Relaxed structures from a DFT study of these cases:
- (3-aminopropyl)triethoxysilane adsorbed on amorphous SiO2 with 4.1 OH per nm²
- the reaction APTES → SiC9H23NO3(H)* (in which the surface's O-H bond parts, with what it took from the surface in brackets; APTES = (3-aminopropyl)triethoxysilane) on amorphous SiO2 with 4.1 OH per nm²
- the reaction O-H* + APTES → O-Si(OEt)2(C3H8N)* + EtOH (APTES = (3-aminopropyl)triethoxysilane) on amorphous SiO2 with 4.1 OH per nm²
- the reaction APTES → C9H22NO3Si* + H* (by N-H scission, opening one of the surface's Si-O bonds; APTES = (3-aminopropyl)triethoxysilane) on amorphous SiO2 with 4.1 OH per nm²
- the reaction OH* + APTES → C9H22NO3Si* + H2O (APTES = (3-aminopropyl)triethoxysilane) on amorphous SiO2 with 4.1 OH per nm²

They can include metastable forms and reference structures, such as a clean host or a free molecule. Learned potentials proposed many of the starting structures, and made any amorphous part.

A slab (C9H35NO63Si30), relaxed in r2SCAN+rVV10 with the first 34 atoms held:
138
Lattice="12.0481 0 0 -0.1842 12.0409 0 0 0 32.5" pbc="T T F"
H 6.495 8.504 6
H 1.397 2.37 6.221
H 5.891 4.253 6.189
H 11.44 11.547 6.236
O 0.269 11.59 6.618
O 0.771 2.226 6.933
O 8.161 3.645 7.092
H 10.634 4.226 7.212
Si 6.606 3.958 7.436
Si 6.571 8.685 7.449
Si 0.771 0.764 7.654
O 7.192 10.182 7.744
H 2.94 4.14 7.884
Si 9.444 3.98 8.027
O 5.941 2.668 8.148
O 7.549 7.546 8.092
O 5.076 8.57 8.086
O 2.237 0.405 8.21
O 6.488 5.182 8.481
O 9.145 0.083 8.704
O 11.695 0.874 8.784
O 9.067 5.368 8.81
O 3.884 10.753 8.875
O 9.703 2.679 8.951
Si 7.654 6.183 8.968
Si 7.948 10.878 9
Si 3.326 0.06 9.346
Si 10.2 1.178 9.301
Si 4.285 9.267 9.312
O 8.806 9.659 9.647
O 2.968 8.441 9.835
O 6.863 11.426 10.101
O 5.329 9.28 10.562
O 2.308 11.819 10.685
Si 3.037 4.33 9.307
O 3.137 5.93 9.41
O 4.467 1.161 9.653
Si 5.344 2.515 9.651
O 4.382 3.75 9.996
O 1.803 3.619 10.059
O 7.339 6.426 10.543
Si 2.904 6.998 10.577
O 6.517 2.604 10.765
O 10.31 1.115 10.913
Si 9.189 9.516 11.232
O 11.695 3.308 11.333
O 1.604 6.534 11.38
Si 1.258 3.323 11.558
O 4.206 7.058 11.593
O 10.636 10.084 11.632
O 8.994 3.248 11.668
O 9.031 7.991 11.702
Si 7.096 11.542 11.703
Si 10.423 2.47 11.823
Si 5.014 8.443 11.93
Si 7.588 2.489 11.962
Si 7.703 7.098 11.961
Si 1.972 0.302 12.112
O 7.942 0.913 12.094
O 1.905 1.919 12.112
O 8.126 10.375 12.098
O 0.294 11.853 12.433
O 6.452 8.005 12.507
O 1.672 4.44 12.607
O 5.832 11.4 12.707
O 4.053 9.261 12.935
Si 11.225 10.826 12.95
Si 1.479 6.078 13.002
O 8.035 6.083 13.169
O 2.778 11.658 13.21
H 3.813 6.241 13.317
O 10.7 2.131 13.37
O 7.054 2.932 13.424
O 1.56 7.752 13.37
O 10.095 11.622 13.82
O 11.869 9.729 13.921
H 4.466 4.28 14.024
O 0.162 5.791 13.977
N 3.121 5.911 13.999
Si 3.385 10.342 13.951
Si 5.946 11.433 14.355
Si 10.241 1.076 14.497
H 2.809 3.879 14.478
Si 0.983 8.756 14.457
H 8.064 10.72 14.545
C 3.601 4.615 14.599
O 9.993 7.111 14.64
Si 8.482 6.514 14.685
H 3.109 6.635 14.714
Si 7.264 2.124 14.839
O 6.2 0.906 14.882
O 8.731 1.427 14.95
O 2.256 9.668 14.898
O 7.179 10.498 14.865
O 4.578 10.812 14.934
H 7.327 8.464 15.048
H 2.744 0.981 15.211
Si 11.432 6.577 15.164
O 7.436 7.549 15.343
O 8.493 5.176 15.62
O 0.312 7.847 15.636
O 11.208 1.147 15.783
H 0.004 1.627 15.797
H 7.406 3.942 16.037
O 6.921 3.09 16.074
C 3.957 4.808 16.061
H 9.335 5.106 16.114
H 4.665 5.64 16.156
C 2.692 1.225 16.272
O 1.728 2.306 16.389
H 4.511 3.925 16.39
O 11.054 5.618 16.41
H 1.99 5.7 16.418
H 3.679 1.579 16.582
H 1.099 11.716 16.778
C 2.708 5.05 16.932
H 11.644 5.036 16.935
H 2.796 11.271 16.995
C 2.259 0.041 17.103
H 9.931 3.041 17.197
Si 1.879 3.489 17.51
H 2.98 5.606 17.836
O 0.348 3.915 17.939
H 2.204 0.322 18.155
H 11.826 1.953 18.349
C 10.093 3.218 18.26
H 9.791 4.236 18.512
C 11.534 2.97 18.626
O 2.699 2.813 18.743
H 9.453 2.524 18.808
H 5.049 4.197 18.771
H 5.226 2.604 19.509
C 4.799 3.598 19.648
H 11.7 3.1 19.699
C 3.301 3.503 19.839
H 2.858 4.5 19.956
H 5.264 4.06 20.521
H 3.062 2.934 20.741

A slab (C9H35NO63Si30), relaxed in r2SCAN+rVV10 with the first 34 atoms held:
138
Lattice="12.0481 0 0 -0.1842 12.0409 0 0 0 32.5" pbc="T T F"
H 6.495 8.504 6
H 1.397 2.37 6.221
H 5.891 4.253 6.189
H 11.44 11.547 6.236
O 0.269 11.59 6.618
O 0.771 2.226 6.933
O 8.161 3.645 7.092
H 10.634 4.226 7.212
Si 6.606 3.958 7.436
Si 6.571 8.685 7.449
Si 0.771 0.764 7.654
O 7.192 10.182 7.744
H 2.94 4.14 7.884
Si 9.444 3.98 8.027
O 5.941 2.668 8.148
O 7.549 7.546 8.092
O 5.076 8.57 8.086
O 2.237 0.405 8.21
O 6.488 5.182 8.481
O 9.145 0.083 8.704
O 11.695 0.874 8.784
O 9.067 5.368 8.81
O 3.884 10.753 8.875
O 9.703 2.679 8.951
Si 7.654 6.183 8.968
Si 7.948 10.878 9
Si 3.326 0.06 9.346
Si 10.2 1.178 9.301
Si 4.285 9.267 9.312
O 8.806 9.659 9.647
O 2.968 8.441 9.835
O 6.863 11.426 10.101
O 5.329 9.28 10.562
O 2.308 11.819 10.685
Si 3.012 4.297 9.327
O 3.005 5.891 9.467
O 4.47 1.164 9.662
Si 5.363 2.517 9.666
O 4.378 3.746 9.989
O 1.798 3.585 10.136
O 7.317 6.417 10.535
Si 2.843 7.023 10.578
O 6.529 2.626 10.799
O 10.354 1.099 10.902
Si 9.192 9.47 11.218
O 1.399 6.794 11.282
O 11.725 3.284 11.548
O 10.675 9.997 11.517
O 4.129 7.032 11.581
Si 1.292 3.316 11.651
O 8.996 7.957 11.706
Si 7.111 11.498 11.704
O 9.041 3.186 11.777
Si 10.449 2.369 11.913
Si 4.967 8.397 11.91
O 7.973 0.869 12.022
Si 7.607 2.44 11.999
Si 7.661 7.07 11.97
Si 2 0.282 12.133
O 8.174 10.362 12.109
O 1.941 1.917 12.205
O 0.326 11.787 12.374
O 6.41 7.989 12.495
O 1.704 4.575 12.622
O 5.869 11.35 12.734
Si 1.166 6.126 12.751
Si 11.432 10.567 12.823
O 3.986 9.268 12.851
O 7.949 6.034 13.164
O 2.75 11.626 13.271
O 10.728 1.825 13.401
O 11.729 6.136 13.381
O 0.254 9.324 13.369
O 7.101 2.759 13.501
O 1.983 7.17 13.712
Si 3.363 10.275 13.95
O 10.393 11.221 13.914
Si 1.172 8.433 14.376
Si 5.95 11.303 14.382
Si 10.291 0.701 14.476
H 7.989 10.38 14.5
H 3.202 2.54 14.666
Si 8.31 6.425 14.723
O 9.731 7.226 14.702
O 8.734 0.964 14.787
H 1.743 1.619 14.914
Si 7.377 1.883 14.866
H 1.51 4.115 14.943
Si 11.2 6.547 14.916
O 2.297 9.483 14.889
O 7.11 10.278 14.884
O 4.556 10.713 14.937
O 6.217 0.754 14.972
H 7.018 8.231 15.133
C 2.466 2.264 15.426
O 7.144 7.31 15.399
O 0.168 7.755 15.443
O 8.517 5.069 15.593
O 11.135 0.953 15.829
C 1.767 3.547 15.836
H 9.487 4.994 15.849
O 11.106 5.318 15.896
H 7.68 3.72 16.04
H 11.889 0.391 16.13
H 3.826 0.745 16.07
H 12.003 2.563 16.18
O 7.303 2.815 16.156
H 11.907 4.261 16.396
C 3.176 1.489 16.542
H 2.414 4.174 16.453
N 0.489 3.352 16.572
H 11.727 10.11 16.591
O 0.911 11.699 16.921
H 3.86 2.158 17.08
H 3.438 10.307 17.235
C 0.282 10.493 17.416
H 5.321 11.936 17.548
H 0.649 3.12 17.553
H 1.061 9.756 17.623
Si 2.183 0.556 17.789
H 5.839 10.272 17.83
C 3.763 10.608 18.236
C 5.2 11.073 18.206
H 10.725 11.518 18.425
C 11.47 10.749 18.632
O 2.892 11.637 18.749
O 1.367 1.577 18.781
H 3.646 9.747 18.898
H 10.95 9.829 18.906
H 5.538 11.35 19.205
H 0.025 11.066 19.485
H 2.626 3.593 20.025
H 3.672 2.164 20.109
C 1.566 1.723 20.193
C 2.752 2.613 20.487
H 1.704 0.737 20.643
H 0.644 2.153 20.591
H 2.861 2.754 21.564

A slab (C9H35NO63Si30), relaxed in r2SCAN+rVV10 with the first 34 atoms held:
138
Lattice="12.0481 0 0 -0.1842 12.0409 0 0 0 32.5" pbc="T T F"
H 6.495 8.504 6
H 1.397 2.37 6.221
H 5.891 4.253 6.189
H 11.44 11.547 6.236
O 0.269 11.59 6.618
O 0.771 2.226 6.933
O 8.161 3.645 7.092
H 10.634 4.226 7.212
Si 6.606 3.958 7.436
Si 6.571 8.685 7.449
Si 0.771 0.764 7.654
O 7.192 10.182 7.744
H 2.94 4.14 7.884
Si 9.444 3.98 8.027
O 5.941 2.668 8.148
O 7.549 7.546 8.092
O 5.076 8.57 8.086
O 2.237 0.405 8.21
O 6.488 5.182 8.481
O 9.145 0.083 8.704
O 11.695 0.874 8.784
O 9.067 5.368 8.81
O 3.884 10.753 8.875
O 9.703 2.679 8.951
Si 7.654 6.183 8.968
Si 7.948 10.878 9
Si 3.326 0.06 9.346
Si 10.2 1.178 9.301
Si 4.285 9.267 9.312
O 8.806 9.659 9.647
O 2.968 8.441 9.835
O 6.863 11.426 10.101
O 5.329 9.28 10.562
O 2.308 11.819 10.685
Si 3.008 4.286 9.329
O 2.986 5.881 9.471
O 4.471 1.165 9.663
Si 5.365 2.517 9.669
O 4.381 3.748 9.989
O 1.802 3.557 10.136
O 7.319 6.416 10.535
Si 2.842 7.022 10.573
O 6.532 2.633 10.805
O 10.349 1.088 10.902
Si 9.195 9.472 11.217
O 1.396 6.81 11.281
O 10.681 9.99 11.506
O 11.733 3.258 11.565
O 4.131 7.025 11.573
Si 1.3 3.298 11.656
O 8.997 7.957 11.712
Si 7.105 11.49 11.706
O 9.051 3.173 11.789
Si 10.455 2.341 11.933
Si 4.961 8.395 11.908
O 7.957 0.865 12.033
Si 7.611 2.439 12.004
Si 7.655 7.078 11.964
Si 2.008 0.273 12.141
O 8.174 10.36 12.104
O 1.957 1.91 12.227
O 0.335 11.776 12.371
O 6.406 7.992 12.491
O 1.71 4.578 12.601
Si 1.177 6.119 12.737
O 5.863 11.33 12.733
Si 11.427 10.567 12.819
O 3.975 9.248 12.857
O 7.934 6.043 13.167
O 2.765 11.608 13.262
O 10.725 1.801 13.42
O 11.72 6.121 13.351
O 0.238 9.305 13.359
O 7.118 2.766 13.514
O 1.97 7.158 13.719
O 10.381 11.214 13.89
Si 3.368 10.265 13.959
Si 1.172 8.44 14.366
Si 5.944 11.29 14.384
Si 10.315 0.679 14.519
H 8.012 10.441 14.539
H 1.075 3.146 14.687
Si 8.249 6.455 14.721
O 9.709 7.185 14.729
O 8.733 0.927 14.794
Si 11.195 6.578 14.845
Si 7.387 1.849 14.85
O 2.285 9.482 14.888
O 7.123 10.28 14.879
O 4.564 10.686 14.943
O 6.21 0.746 14.959
H 2.903 1.491 14.975
H 7.023 8.318 15.128
H 2.569 3.899 15.279
O 7.117 7.386 15.374
O 0.154 7.739 15.423
C 1.767 3.199 15.529
O 8.38 5.108 15.632
C 2.321 1.827 15.835
O 11.082 5.309 15.839
O 11.172 0.822 15.856
H 9.312 4.943 15.882
H 1.515 1.114 16.01
H 7.595 3.714 16.02
H 11.851 4.735 16.111
O 7.367 2.767 16.169
O 0.997 3.779 16.611
H 10.745 1.276 16.664
H 2.996 1.853 16.69
H 8.974 2.1 17.41
H 1.363 6.445 17.424
N 9.833 1.86 17.906
H 10.527 3.816 18.15
Si 1.401 3.76 18.211
O 3.031 3.786 18.211
H 11.098 6.993 18.175
H 5.627 3.287 18.276
H 0.561 1.484 18.387
H 5.377 5.032 18.368
H 0.147 8.354 18.442
H 9.602 1.053 18.48
C 1.095 6.428 18.486
C -0.084 7.332 18.746
C 10.212 2.982 18.784
C 5.291 4.097 18.923
O 0.76 5.093 18.889
C 0.641 2.313 19.098
H 1.972 6.754 19.055
H 9.351 3.333 19.365
C 3.864 3.869 19.365
C 11.328 2.603 19.748
H 5.951 4.149 19.791
H 11.706 7.327 19.806
H 1.341 1.975 19.87
H 3.784 2.938 19.938
H 3.52 4.688 20.01
H 11.001 1.73 20.326
H 11.438 3.423 20.46

A slab (C9H35NO63Si30), relaxed in r2SCAN+rVV10 with the first 34 atoms held:
138
Lattice="12.0481 0 0 -0.1842 12.0409 0 0 0 32.5" pbc="T T F"
H 6.495 8.504 6
H 1.397 2.37 6.221
H 5.891 4.253 6.189
H 11.44 11.547 6.236
O 0.269 11.59 6.618
O 0.771 2.226 6.933
O 8.161 3.645 7.092
H 10.634 4.226 7.212
Si 6.606 3.958 7.436
Si 6.571 8.685 7.449
Si 0.771 0.764 7.654
O 7.192 10.182 7.744
H 2.94 4.14 7.884
Si 9.444 3.98 8.027
O 5.941 2.668 8.148
O 7.549 7.546 8.092
O 5.076 8.57 8.086
O 2.237 0.405 8.21
O 6.488 5.182 8.481
O 9.145 0.083 8.704
O 11.695 0.874 8.784
O 9.067 5.368 8.81
O 3.884 10.753 8.875
O 9.703 2.679 8.951
Si 7.654 6.183 8.968
Si 7.948 10.878 9
Si 3.326 0.06 9.346
Si 10.2 1.178 9.301
Si 4.285 9.267 9.312
O 8.806 9.659 9.647
O 2.968 8.441 9.835
O 6.863 11.426 10.101
O 5.329 9.28 10.562
O 2.308 11.819 10.685
Si 3.023 4.298 9.329
O 3.036 5.894 9.451
O 4.472 1.163 9.661
Si 5.369 2.512 9.671
O 4.387 3.743 9.993
O 1.81 3.605 10.153
O 7.309 6.418 10.532
Si 2.855 7.018 10.567
O 6.526 2.615 10.82
O 10.35 1.093 10.902
Si 9.19 9.463 11.215
O 1.409 6.777 11.255
O 11.722 3.28 11.528
O 10.675 9.99 11.499
O 4.133 7.03 11.581
Si 1.287 3.318 11.661
O 8.992 7.95 11.706
Si 7.107 11.487 11.705
O 9.043 3.178 11.775
Si 10.453 2.364 11.91
Si 4.96 8.403 11.912
O 7.973 0.854 12.036
Si 7.615 2.426 12.013
Si 7.648 7.074 11.964
Si 2.001 0.284 12.136
O 8.172 10.352 12.107
O 1.934 1.918 12.209
O 0.326 11.782 12.358
O 6.405 7.998 12.493
O 1.665 4.576 12.645
Si 1.153 6.132 12.727
O 5.862 11.332 12.729
O 3.97 9.264 12.85
Si 11.432 10.564 12.803
O 7.917 6.032 13.159
O 11.687 6.2 13.293
O 0.245 9.314 13.346
O 2.751 11.627 13.271
O 10.742 1.831 13.4
O 7.149 2.741 13.53
H 4.492 2.922 13.629
O 1.964 7.168 13.697
H 4.088 5.352 13.924
O 10.385 11.211 13.887
Si 3.357 10.277 13.953
Si 1.163 8.435 14.361
Si 5.951 11.269 14.38
Si 10.335 0.694 14.464
H 2.968 3.155 14.479
H 7.986 10.343 14.455
C 4.049 3.286 14.558
Si 8.244 6.445 14.717
O 9.68 7.227 14.697
O 8.784 0.931 14.821
C 4.401 4.741 14.774
Si 11.162 6.588 14.816
O 7.112 10.228 14.849
Si 7.42 1.84 14.884
H 5.479 4.863 14.902
O 2.274 9.49 14.878
O 4.557 10.691 14.94
O 6.266 0.71 14.972
H 7.002 8.291 15.111
H 4.426 2.666 15.375
O 7.092 7.361 15.366
O 0.133 7.748 15.408
O 8.415 5.098 15.608
O 11.307 0.928 15.748
O 11.075 5.29 15.741
H 9.367 4.933 15.807
O 3.719 5.259 15.925
H 7.557 3.702 16.067
H 11.943 4.706 16.08
O 7.345 2.752 16.187
H 1.847 4.121 16.2
H 11.344 0.227 16.402
H 3.935 7.865 16.393
N 0.973 4.049 16.718
H 0.761 3.066 16.859
O 5.887 5.095 17.38
Si 4.275 5.296 17.464
C 4.063 7.977 17.475
H 3.293 9.976 17.562
H 1.404 5.8 17.731
H 5.102 8.274 17.654
H 3.505 3.052 17.841
H 2.073 8.718 17.816
C 1.096 4.785 17.992
H 7.667 6.965 17.964
C 3.105 9.006 18.025
O 3.818 6.719 18.12
H 7.625 4.454 18.207
H 0.096 4.858 18.426
C 3.484 3.946 18.477
C 6.779 5.083 18.492
C 7.245 6.479 18.844
C 2.065 4.193 19.006
H 3.226 9.1 19.106
H 6.415 7.086 19.211
H 4.139 3.702 19.32
H 1.649 3.259 19.401
H 6.299 4.607 19.357
H 8.008 6.434 19.624
H 2.109 4.891 19.847

A slab (C9H35NO63Si30), relaxed in r2SCAN+rVV10 with the first 34 atoms held:
138
Lattice="12.0481 0 0 -0.1842 12.0409 0 0 0 32.5" pbc="T T F"
H 6.495 8.504 6
H 1.397 2.37 6.221
H 5.891 4.253 6.189
H 11.44 11.547 6.236
O 0.269 11.59 6.618
O 0.771 2.226 6.933
O 8.161 3.645 7.092
H 10.634 4.226 7.212
Si 6.606 3.958 7.436
Si 6.571 8.685 7.449
Si 0.771 0.764 7.654
O 7.192 10.182 7.744
H 2.94 4.14 7.884
Si 9.444 3.98 8.027
O 5.941 2.668 8.148
O 7.549 7.546 8.092
O 5.076 8.57 8.086
O 2.237 0.405 8.21
O 6.488 5.182 8.481
O 9.145 0.083 8.704
O 11.695 0.874 8.784
O 9.067 5.368 8.81
O 3.884 10.753 8.875
O 9.703 2.679 8.951
Si 7.654 6.183 8.968
Si 7.948 10.878 9
Si 3.326 0.06 9.346
Si 10.2 1.178 9.301
Si 4.285 9.267 9.312
O 8.806 9.659 9.647
O 2.968 8.441 9.835
O 6.863 11.426 10.101
O 5.329 9.28 10.562
O 2.308 11.819 10.685
Si 3.019 4.298 9.33
O 3.006 5.892 9.478
O 4.471 1.164 9.66
Si 5.368 2.512 9.672
O 4.387 3.747 9.99
O 1.805 3.594 10.142
O 7.308 6.417 10.533
Si 2.841 7.027 10.583
O 6.525 2.606 10.823
O 10.349 1.091 10.901
Si 9.196 9.46 11.212
O 1.394 6.813 11.289
O 11.715 3.287 11.52
O 10.683 9.98 11.485
Si 1.28 3.321 11.65
O 4.122 7.038 11.593
O 8.994 7.945 11.709
Si 7.113 11.482 11.705
O 9.041 3.174 11.77
Si 10.453 2.361 11.912
Si 4.957 8.409 11.915
O 7.979 0.846 12.05
Si 7.617 2.419 12.015
Si 7.645 7.075 11.962
Si 1.999 0.292 12.133
O 8.172 10.341 12.1
O 1.936 1.927 12.199
O 0.322 11.798 12.349
O 6.401 7.993 12.496
O 1.66 4.59 12.625
O 5.872 11.321 12.731
Si 1.149 6.141 12.751
Si 11.418 10.585 12.791
O 3.971 9.275 12.852
O 7.918 6.028 13.158
O 0.255 9.341 13.33
O 2.753 11.642 13.269
O 10.75 1.838 13.399
O 11.688 6.177 13.358
O 7.159 2.737 13.535
O 1.948 7.175 13.737
O 10.34 11.226 13.835
H 3.833 2.382 13.997
Si 3.37 10.3 13.955
H 5.271 4.222 14.403
H 3.644 4.898 14.368
Si 1.168 8.483 14.358
Si 5.979 11.254 14.38
Si 10.385 0.695 14.489
H 8.017 10.327 14.497
H 1.635 3.252 14.719
Si 8.239 6.429 14.713
O 9.667 7.22 14.711
Si 11.17 6.657 14.849
O 7.127 10.194 14.846
O 8.851 1.022 14.899
Si 7.444 1.849 14.896
C 4.312 4.243 14.937
O 2.292 9.509 14.885
O 4.574 10.705 14.937
O 6.329 0.686 14.978
C 3.743 2.835 14.989
H 6.975 8.245 15.152
H 1.963 1.701 15.436
C 2.285 2.75 15.446
O 7.073 7.308 15.386
O 0.12 7.827 15.413
O 8.429 5.075 15.6
O 11.412 0.686 15.712
H 4.369 2.233 15.656
H 9.347 4.962 15.916
O 11.117 5.419 15.89
H 7.583 3.707 16.053
H 11.674 1.47 16.24
O 7.258 2.791 16.179
N 4.422 4.776 16.297
H 4.824 5.708 16.268
H 11.933 5.224 16.423
H 5.081 4.199 16.813
H 2.345 6.706 16.796
Si 1.77 3.387 17.097
O 1.314 4.976 17.212
O 0.274 2.674 17.295
H 9.64 2.715 17.417
C 2.032 6.132 17.672
H 0.24 7.27 18.049
H 10.227 1.224 18.16
H 2.939 5.805 18.18
C 10.154 2.305 18.287
O 2.788 2.951 18.28
C 11.519 2.926 18.459
H 11.433 4.009 18.606
C 1.14 6.949 18.575
H 1.671 7.843 18.907
H 9.539 2.508 19.165
H -0.022 2.505 19.335
H 4.577 4.597 19.432
H 0.845 6.376 19.456
C 2.819 3.366 19.64
H 4.906 2.911 19.844
H 2.133 4.207 19.802
C 4.231 3.748 20.024
H 2.469 2.533 20.259
H 4.28 4.017 21.081

A slab (C9H35NO63Si30), relaxed in r2SCAN+rVV10 with the first 34 atoms held:
138
Lattice="12.0481 0 0 -0.1842 12.0409 0 0 0 32.5" pbc="T T F"
H 6.495 8.504 6
H 1.397 2.37 6.221
H 5.891 4.253 6.189
H 11.44 11.547 6.236
O 0.269 11.59 6.618
O 0.771 2.226 6.933
O 8.161 3.645 7.092
H 10.634 4.226 7.212
Si 6.606 3.958 7.436
Si 6.571 8.685 7.449
Si 0.771 0.764 7.654
O 7.192 10.182 7.744
H 2.94 4.14 7.884
Si 9.444 3.98 8.027
O 5.941 2.668 8.148
O 7.549 7.546 8.092
O 5.076 8.57 8.086
O 2.237 0.405 8.21
O 6.488 5.182 8.481
O 9.145 0.083 8.704
O 11.695 0.874 8.784
O 9.067 5.368 8.81
O 3.884 10.753 8.875
O 9.703 2.679 8.951
Si 7.654 6.183 8.968
Si 7.948 10.878 9
Si 3.326 0.06 9.346
Si 10.2 1.178 9.301
Si 4.285 9.267 9.312
O 8.806 9.659 9.647
O 2.968 8.441 9.835
O 6.863 11.426 10.101
O 5.329 9.28 10.562
O 2.308 11.819 10.685
Si 3.022 4.298 9.328
O 3.036 5.894 9.452
O 4.472 1.163 9.661
Si 5.368 2.512 9.671
O 4.387 3.743 9.993
O 1.809 3.605 10.153
O 7.309 6.418 10.532
Si 2.855 7.018 10.567
O 6.525 2.615 10.82
O 10.35 1.093 10.902
Si 9.19 9.463 11.215
O 1.409 6.777 11.257
O 11.721 3.282 11.527
O 10.675 9.989 11.497
O 4.133 7.03 11.581
Si 1.286 3.318 11.661
O 8.992 7.95 11.707
Si 7.107 11.487 11.705
O 9.042 3.177 11.775
Si 10.453 2.365 11.91
Si 4.96 8.403 11.912
O 7.974 0.854 12.036
Si 7.615 2.426 12.013
Si 7.647 7.074 11.965
Si 2 0.284 12.136
O 8.172 10.351 12.107
O 1.931 1.918 12.208
O 0.326 11.781 12.358
O 6.404 7.998 12.493
O 1.665 4.576 12.645
Si 1.153 6.132 12.728
O 5.863 11.331 12.729
O 3.969 9.264 12.849
Si 11.431 10.562 12.802
O 7.916 6.032 13.16
O 11.687 6.199 13.294
O 0.243 9.313 13.346
O 2.751 11.628 13.271
O 10.742 1.83 13.399
O 7.147 2.741 13.53
H 4.483 2.888 13.624
O 1.964 7.168 13.698
H 4.088 5.321 13.91
O 10.382 11.21 13.884
Si 3.357 10.278 13.953
Si 1.162 8.435 14.361
H 7.986 10.338 14.447
Si 5.952 11.268 14.38
Si 10.335 0.692 14.462
H 2.96 3.13 14.474
C 4.041 3.257 14.552
Si 8.245 6.445 14.718
O 9.681 7.227 14.697
O 8.785 0.933 14.821
C 4.397 4.712 14.763
Si 11.163 6.587 14.818
Si 7.42 1.84 14.884
H 5.476 4.833 14.893
O 2.273 9.491 14.877
O 7.116 10.229 14.85
O 4.558 10.69 14.94
O 6.267 0.708 14.973
H 7.003 8.293 15.111
H 4.417 2.639 15.37
O 7.094 7.362 15.367
O 0.134 7.747 15.409
O 8.416 5.098 15.608
O 11.307 0.919 15.747
O 11.075 5.289 15.742
H 9.369 4.934 15.806
O 3.714 5.234 15.911
H 7.556 3.702 16.067
H 11.943 4.699 16.081
O 7.343 2.752 16.186
H 1.839 4.106 16.195
H 11.354 0.206 16.386
H 3.862 7.848 16.363
N 0.966 4.038 16.716
H 0.749 3.055 16.855
O 5.884 5.092 17.368
Si 4.271 5.284 17.45
C 4.054 7.96 17.436
H 3.339 9.977 17.549
H 5.109 8.228 17.554
H 1.398 5.788 17.728
H 3.506 3.042 17.835
H 2.107 8.752 17.89
C 1.093 4.772 17.99
H 7.629 6.992 17.972
C 3.156 9.017 18.033
O 3.808 6.71 18.096
H 7.636 4.482 18.189
H 0.094 4.842 18.427
C 3.484 3.937 18.47
C 6.776 5.089 18.479
C 7.212 6.491 18.846
C 2.066 4.182 19.001
H 3.345 9.118 19.103
H 6.368 7.077 19.213
H 4.141 3.696 19.312
H 6.306 4.593 19.339
H 1.653 3.247 19.398
H 7.971 6.455 19.63
H 2.111 4.881 19.841

A slab (C9H35NO63Si30), relaxed in r2SCAN+rVV10 with the first 34 atoms held:
138
Lattice="12.0481 0 0 -0.1842 12.0409 0 0 0 32.5" pbc="T T F"
H 6.495 8.504 6
H 1.397 2.37 6.221
H 5.891 4.253 6.189
H 11.44 11.547 6.236
O 0.269 11.59 6.618
O 0.771 2.226 6.933
O 8.161 3.645 7.092
H 10.634 4.226 7.212
Si 6.606 3.958 7.436
Si 6.571 8.685 7.449
Si 0.771 0.764 7.654
O 7.192 10.182 7.744
H 2.94 4.14 7.884
Si 9.444 3.98 8.027
O 5.941 2.668 8.148
O 7.549 7.546 8.092
O 5.076 8.57 8.086
O 2.237 0.405 8.21
O 6.488 5.182 8.481
O 9.145 0.083 8.704
O 11.695 0.874 8.784
O 9.067 5.368 8.81
O 3.884 10.753 8.875
O 9.703 2.679 8.951
Si 7.654 6.183 8.968
Si 7.948 10.878 9
Si 3.326 0.06 9.346
Si 10.2 1.178 9.301
Si 4.285 9.267 9.312
O 8.806 9.659 9.647
O 2.968 8.441 9.835
O 6.863 11.426 10.101
O 5.329 9.28 10.562
O 2.308 11.819 10.685
Si 2.967 4.252 9.31
O 2.845 5.84 9.542
O 4.454 1.173 9.647
Si 5.326 2.53 9.643
O 1.777 3.364 9.95
O 4.356 3.77 9.975
O 7.312 6.423 10.53
Si 2.957 7.012 10.609
O 6.506 2.63 10.734
O 10.317 1.15 10.92
Si 9.152 9.516 11.264
O 11.714 3.325 11.378
Si 1.277 3.169 11.481
O 4.326 7.007 11.484
O 8.967 3.269 11.642
O 1.725 6.797 11.649
O 9.012 7.972 11.681
Si 7.06 11.555 11.704
Si 10.4 2.508 11.835
O 10.556 10.065 11.82
Si 7.556 2.513 11.945
Si 7.691 7.076 11.949
Si 5.045 8.415 11.917
Si 1.921 0.205 12.124
O 7.904 0.934 12.083
O 1.869 1.822 12.143
O 8.05 10.356 12.094
H 1.212 8.155 12.237
O 1.928 4.323 12.389
O 0.222 11.835 12.449
O 6.474 8.008 12.523
O 0.907 8.925 12.746
O 5.777 11.422 12.683
O 4.022 9.173 12.906
Si 1.664 5.796 12.973
O 7.994 6.02 13.123
Si 11.097 10.935 13.087
O 2.737 11.576 13.206
O 10.633 2.254 13.407
O 6.968 2.981 13.372
O 0.184 5.818 13.616
H 3.719 6.572 13.69
O 9.884 11.804 13.752
Si 3.368 10.264 13.928
N 2.818 6.33 14.077
Si 0.799 9.071 14.347
Si 5.894 11.469 14.334
O 10.013 7.022 14.444
O 11.662 10.174 14.409
Si 10.105 1.204 14.519
Si 8.509 6.432 14.619
H 8.044 10.854 14.552
O 6.09 0.956 14.836
Si 7.118 2.207 14.81
Si 11.485 6.532 14.871
O 2.243 9.592 14.879
O 7.162 10.594 14.854
O 4.56 10.764 14.898
O 8.61 1.589 14.97
H 3.317 3.831 14.968
H 7.369 8.378 15.012
H 1.714 1.071 15.098
H 4.75 4.775 15.317
O 7.525 7.484 15.34
O 0.348 7.816 15.263
O 8.564 5.095 15.548
C 2.912 5.877 15.46
C 3.72 4.598 15.64
O 11.087 1.143 15.786
H 1.899 5.729 15.84
H 3.195 1.624 15.882
H 11.737 1.824 16.019
O 6.721 3.176 16.025
H 9.433 4.978 15.972
C 2.16 1.316 16.063
H 7.279 3.976 16.056
O 11.24 5.514 16.1
H 3.339 6.682 16.069
O 1.399 2.442 16.577
H 2.477 11.343 16.599
H 11.941 5.119 16.674
C 2.096 0.139 17.007
C 3.717 4.094 17.091
H 0.877 11.861 17.146
H 4.464 3.302 17.2
Si 2.088 3.447 17.682
O 0.903 4.595 17.838
H 4.053 4.89 17.768
H 0.99 7.292 17.775
H 2.531 0.397 17.973
H 2.514 6.739 18.487
C 1.441 6.835 18.657
C 0.812 5.494 18.962
O 2.327 2.751 19.136
H 0.666 1.505 19.183
H 11.795 5.604 19.177
H 1.292 7.507 19.504
H 1.29 5.027 19.828
C 1.286 2.092 19.868
H 0.642 2.847 20.333
H 2.531 0.439 20.455
C 1.911 1.207 20.919
H 1.134 0.717 21.507
H 2.54 1.795 21.59
